Relaxed structures: F-43m CdS(110) on R-3m KLaTe2(10-14)

6 cells of CdS(110) on 3 of KLaTe2(10-14), with [1-1-1] along [20-2-1]; the film is strained by −2.0% and −4.1% in the plane and +3.4% along its normal. The learned potential PET-MAD placed the film on the substrate, for up to three pairs of terminations. DFT then relaxed up to 6 Å on each side of the interface, with the rest of the substrate held and the rest of the film rigid, and the same atoms of each slab alone.

The interface (66 Cd, 18 K, 18 La, 66 S and 36 Te atoms), relaxed in r2SCAN+rVV10:
204
Lattice="0 9.7339 0 -14.0752 0 0 0 0 56" pbc="T T F"
Te -14.07 1.091 7.315
Te -9.379 1.091 7.315
Te -4.687 1.091 7.315
K -11.725 8.154 7.463
K -7.033 8.154 7.463
K -2.341 8.154 7.463
Te -9.384 5.429 7.621
Te -4.692 5.429 7.621
Te 0 5.429 7.621
La -11.726 3.167 7.696
La -7.035 3.167 7.696
La -2.343 3.167 7.696
K -9.383 0.673 10.838
K -4.692 0.673 10.838
K 0 0.673 10.838
Te -11.73 3.317 10.817
Te -7.038 3.317 10.817
Te -2.347 3.317 10.817
La -9.383 5.57 10.845
La -4.691 5.57 10.845
La 0.001 5.57 10.845
Te -11.734 7.782 10.983
Te -7.042 7.782 10.983
Te -2.35 7.782 10.983
Te -9.383 5.584 14.093
Te -4.692 5.584 14.093
Te 0 5.584 14.093
K -11.729 2.95 14.228
K -7.038 2.95 14.228
K -2.346 2.95 14.228
La -11.729 7.816 14.228
La -7.038 7.816 14.228
La -2.346 7.816 14.228
Te -9.383 0.315 14.362
Te -4.692 0.315 14.362
Te 0 0.315 14.362
Te -11.729 7.846 17.468
Te -7.038 7.846 17.468
Te -2.346 7.846 17.468
La -9.383 0.344 17.603
La -4.692 0.344 17.603
La 0 0.344 17.603
K -9.383 5.211 17.603
K -4.692 5.211 17.603
K 0 5.211 17.603
Te -11.729 2.576 17.738
Te -7.038 2.576 17.738
Te -2.346 2.576 17.738
Te -4.659 0.344 20.819
Te -9.389 0.392 20.8
K -11.764 7.47 20.81
Te -0.03 0.401 20.87
La -6.994 2.608 20.936
K -7.117 7.471 20.934
La -11.774 2.573 20.964
La -2.351 2.645 20.983
Te -9.395 4.743 21.102
K -2.249 7.475 21.058
Te -4.697 4.955 21.157
Te -14.055 4.799 21.318
Te -11.522 6.958 24.018
Te -6.815 2.579 24.091
K -9.334 0.07 24.166
Te -2.562 2.791 24.195
K -4.625 9.677 24.246
La -9.307 4.618 24.317
Te -11.824 2.506 24.419
La -4.805 5.056 24.371
Te -7.348 7.128 24.424
La -13.974 4.884 24.722
Te -2.26 7.043 24.692
K -0.43 0.296 25.683
Cd -11.537 8.095 26.544
S -8.566 3.781 27.03
S -10.024 0.144 27.132
S -3.304 0.085 27.119
Cd -10.815 2.522 27.132
Cd -3.204 2.568 27.154
Cd -7.871 6.248 27.174
S -5.339 6.305 27.234
S -0.971 3.67 27.258
Cd -1.668 6.193 27.346
S -13.158 6.415 27.266
Cd -5.388 8.718 27.794
Cd -7.188 2.766 28.913
S -13.847 0.161 29.016
S -4.678 3.23 29.14
S -9.344 6.705 29.195
S -6.948 0.218 29.251
Cd -14.058 2.644 29.343
S -11.647 3.353 29.342
Cd -11.769 5.842 29.263
Cd -2.16 9.319 29.338
Cd -9.382 9.207 29.435
Cd -4.663 5.683 29.578
S -2.416 6.8 29.594
S -8.041 3.384 31.291
Cd -13.007 9.261 31.283
S -3.442 0.193 31.425
Cd -10.448 2.701 31.45
Cd -3.585 2.685 31.371
S -1.165 3.403 31.431
Cd -8.301 5.888 31.362
S -12.764 6.731 31.408
Cd -5.847 9.232 31.408
S -10.557 0.197 31.483
Cd -1.033 5.901 31.475
S -5.909 6.701 31.472
S -14.008 0.18 33.54
S -6.971 0.18 33.54
Cd -14.067 2.696 33.541
Cd -7.029 2.696 33.541
S -11.662 3.425 33.54
S -4.625 3.425 33.54
Cd -11.721 5.94 33.541
Cd -4.684 5.94 33.541
S -9.317 6.67 33.54
S -2.279 6.67 33.54
Cd -9.375 9.185 33.541
Cd -2.338 9.185 33.541
S -10.489 0.18 35.682
S -3.452 0.18 35.682
Cd -10.548 2.696 35.682
Cd -3.511 2.696 35.682
S -8.144 3.425 35.682
S -1.106 3.425 35.682
Cd -8.202 5.94 35.682
Cd -1.165 5.94 35.682
S -12.835 6.67 35.682
S -5.798 6.67 35.682
Cd -12.894 9.185 35.682
Cd -5.856 9.185 35.682
S -14.008 0.18 37.824
S -6.971 0.18 37.824
Cd -14.067 2.696 37.824
Cd -7.029 2.696 37.824
S -11.662 3.425 37.824
S -4.625 3.425 37.824
Cd -11.721 5.94 37.824
Cd -4.684 5.94 37.824
S -9.317 6.67 37.824
S -2.279 6.67 37.824
Cd -9.375 9.185 37.824
Cd -2.338 9.185 37.824
S -10.489 0.18 39.966
S -3.452 0.18 39.966
Cd -10.548 2.696 39.966
Cd -3.511 2.696 39.966
S -8.144 3.425 39.966
S -1.106 3.425 39.966
Cd -8.202 5.94 39.966
Cd -1.165 5.94 39.966
S -12.835 6.67 39.966
S -5.798 6.67 39.966
Cd -12.894 9.185 39.966
Cd -5.856 9.185 39.966
S -14.008 0.18 42.108
S -6.971 0.18 42.108
Cd -14.067 2.696 42.108
Cd -7.029 2.696 42.108
S -11.662 3.425 42.108
S -4.625 3.425 42.108
Cd -11.721 5.94 42.108
Cd -4.684 5.94 42.108
S -9.317 6.67 42.108
S -2.279 6.67 42.108
Cd -9.375 9.185 42.108
Cd -2.338 9.185 42.108
Cd -10.5 2.675 44.191
Cd -3.462 2.675 44.191
Cd -8.154 5.92 44.191
Cd -1.116 5.92 44.191
Cd -12.846 9.164 44.191
Cd -5.808 9.164 44.191
S -10.442 0.16 44.286
S -3.405 0.16 44.286
S -8.096 3.405 44.286
S -1.059 3.405 44.286
S -12.788 6.649 44.286
S -5.75 6.649 44.286
S -14.004 0.176 46.304
S -6.967 0.176 46.304
S -11.659 3.42 46.304
S -4.621 3.42 46.304
S -9.313 6.665 46.304
S -2.275 6.665 46.304
Cd -14.063 2.683 46.505
Cd -7.025 2.683 46.505
Cd -11.717 5.927 46.505
Cd -4.679 5.927 46.505
Cd -9.371 9.172 46.505
Cd -2.334 9.172 46.505
Cd -10.17 2.469 48.018
Cd -3.132 2.469 48.018
Cd -7.824 5.714 48.018
Cd -0.787 5.714 48.018
Cd -12.516 8.959 48.018
Cd -5.478 8.959 48.018
S -10.352 0.124 48.699
S -3.314 0.124 48.699
S -8.006 3.369 48.699
S -0.968 3.369 48.699
S -12.698 6.613 48.699
S -5.66 6.613 48.699

The strained slab of F-43m CdS(110) alone (66 Cd and 66 S atoms), relaxed in r2SCAN+rVV10:
132
Lattice="0 9.7339 0 -14.0752 0 0 0 0 35.84" pbc="T T F"
S -10.357 0.134 7.045
S -3.319 0.132 7.045
S -8.01 3.38 7.046
S -0.973 3.379 7.045
S -12.702 6.624 7.047
S -5.664 6.623 7.045
Cd -10.173 2.478 7.732
Cd -3.135 2.476 7.732
Cd -7.827 5.722 7.731
Cd -0.79 5.723 7.731
Cd -12.52 8.967 7.731
Cd -5.481 8.966 7.731
Cd -14.069 2.697 9.242
Cd -7.032 2.697 9.242
Cd -11.724 5.942 9.242
Cd -4.686 5.942 9.241
Cd -9.378 9.187 9.241
Cd -2.34 9.186 9.241
S -14.011 0.189 9.44
S -6.974 0.19 9.439
S -11.665 3.434 9.44
S -4.629 3.435 9.439
S -9.32 6.68 9.439
S -2.282 6.679 9.439
S -10.45 0.173 11.461
S -3.413 0.173 11.461
S -8.105 3.418 11.461
S -1.066 3.418 11.461
S -12.796 6.662 11.461
S -5.759 6.662 11.461
Cd -10.508 2.687 11.551
Cd -3.47 2.687 11.551
Cd -8.162 5.932 11.55
Cd -1.124 5.931 11.551
Cd -12.853 9.176 11.551
Cd -5.816 9.176 11.551
S -14.016 0.191 13.636
S -6.978 0.191 13.636
Cd -7.037 2.707 13.637
Cd 0.001 2.707 13.637
S -11.67 3.436 13.636
S -4.632 3.436 13.636
Cd -11.729 5.951 13.637
Cd -4.691 5.951 13.637
S -9.324 6.681 13.636
S -2.287 6.681 13.636
Cd -9.383 9.196 13.637
Cd -2.345 9.196 13.637
S -10.497 0.191 15.778
S -3.459 0.191 15.778
Cd -10.556 2.707 15.779
Cd -3.518 2.707 15.779
S -8.151 3.436 15.778
S -1.114 3.436 15.778
Cd -8.21 5.951 15.779
Cd -1.172 5.951 15.779
S -12.843 6.681 15.778
S -5.805 6.681 15.778
Cd -12.902 9.196 15.779
Cd -5.864 9.196 15.779
S -14.016 0.191 17.92
S -6.978 0.191 17.92
Cd -7.037 2.707 17.921
Cd 0.001 2.707 17.921
S -11.67 3.436 17.92
S -4.632 3.436 17.92
Cd -11.729 5.951 17.921
Cd -4.691 5.951 17.921
S -9.324 6.681 17.92
S -2.287 6.681 17.92
Cd -9.383 9.196 17.921
Cd -2.345 9.196 17.921
S -10.497 0.191 20.062
S -3.459 0.191 20.062
Cd -10.556 2.707 20.063
Cd -3.518 2.707 20.063
S -8.151 3.436 20.062
S -1.114 3.436 20.062
Cd -8.21 5.951 20.063
Cd -1.172 5.951 20.063
S -12.843 6.681 20.062
S -5.805 6.681 20.062
Cd -12.902 9.196 20.063
Cd -5.864 9.196 20.063
S -14.016 0.191 22.204
S -6.978 0.191 22.204
Cd -7.037 2.707 22.205
Cd 0.001 2.707 22.205
S -11.67 3.436 22.204
S -4.632 3.436 22.204
Cd -11.729 5.951 22.205
Cd -4.691 5.951 22.205
S -9.324 6.681 22.204
S -2.287 6.681 22.204
Cd -9.383 9.196 22.205
Cd -2.345 9.196 22.205
Cd -10.507 2.686 24.287
Cd -3.47 2.686 24.287
Cd -8.161 5.931 24.287
Cd -1.124 5.931 24.287
Cd -12.853 9.175 24.287
Cd -5.816 9.175 24.287
S -10.45 0.171 24.382
S -3.412 0.171 24.382
S -8.104 3.416 24.382
S -1.066 3.416 24.382
S -12.796 6.66 24.382
S -5.758 6.66 24.382
S -14.012 0.187 26.401
S -6.974 0.187 26.401
S -11.666 3.431 26.401
S -4.628 3.431 26.401
S -9.32 6.676 26.401
S -2.283 6.676 26.401
Cd -14.07 2.694 26.601
Cd -7.033 2.694 26.601
Cd -11.725 5.938 26.601
Cd -4.687 5.938 26.601
Cd -9.379 9.183 26.601
Cd -2.341 9.183 26.601
Cd -10.178 2.48 28.114
Cd -3.14 2.48 28.114
Cd -7.832 5.725 28.114
Cd -0.794 5.725 28.114
Cd -12.523 8.97 28.114
Cd -5.486 8.97 28.114
S -10.359 0.135 28.795
S -3.322 0.135 28.795
S -8.014 3.38 28.795
S -0.976 3.38 28.795
S -12.705 6.624 28.795
S -5.668 6.624 28.795
